Relaxed crystal structures

BaMn2Ge2 (I4/mmm), relaxed in PBE:
{"group": "I4/mmm", "cell": {"a": 4.374, "c": 11.271}, "sites": [["Ba", "2a", 0, 0, 0], ["Mn", "4d", 0, 0.5, 0.25], ["Ge", "4e", 0, 0, 0.3596]]}

ThMn2AlGe (I4mm), relaxed in PBE:
{"group": "I4mm", "cell": {"a": 4.119, "c": 10.865}, "sites": [["Th", "2a", 0, 0, 0], ["Mn", "4b", 0, 0.5, 0.2501], ["Ge", "2a", 0, 0, 0.382], ["Al", "2a", 0, 0, 0.6208]]}

CaLaMn2Ge2 (P4mm), relaxed in PBE:
{"group": "P4mm", "cell": {"a": 4.187, "c": 7.425}, "sites": [["Mn", "2c", 0.5, 0, 0], ["Ge", "1a", 0, 0, 0.203], ["La", "1b", 0.5, 0.5, 0.3308], ["Ge", "1b", 0.5, 0.5, 0.7945], ["Ca", "1a", 0, 0, 0.6792]]}

ZrMnGe (Pnma), relaxed in PBE:
{"group": "Pnma", "cell": {"a": 6.606, "b": 3.89, "c": 7.768}, "sites": [["Zr", "4c", 0.0255, 0.25, 0.6792], ["Mn", "4c", 0.1441, 0.25, 0.0609], ["Ge", "4c", 0.2696, 0.25, 0.3741]]}

ScNbMn2Ge2 (Pmn21), relaxed in PBE:
{"group": "Pmn2_1", "cell": {"a": 3.789, "b": 6.517, "c": 7.673}, "sites": [["Sc", "2a", 0, 0.7806, 0.679], ["Nb", "2a", 0, 0.2805, 0.8243], ["Mn", "2a", 0, 0.8895, 0.0612], ["Mn", "2a", 0, 0.3863, 0.4453], ["Ge", "2a", 0, 0.0079, 0.3721], ["Ge", "2a", 0, 0.5159, 0.1341]]}
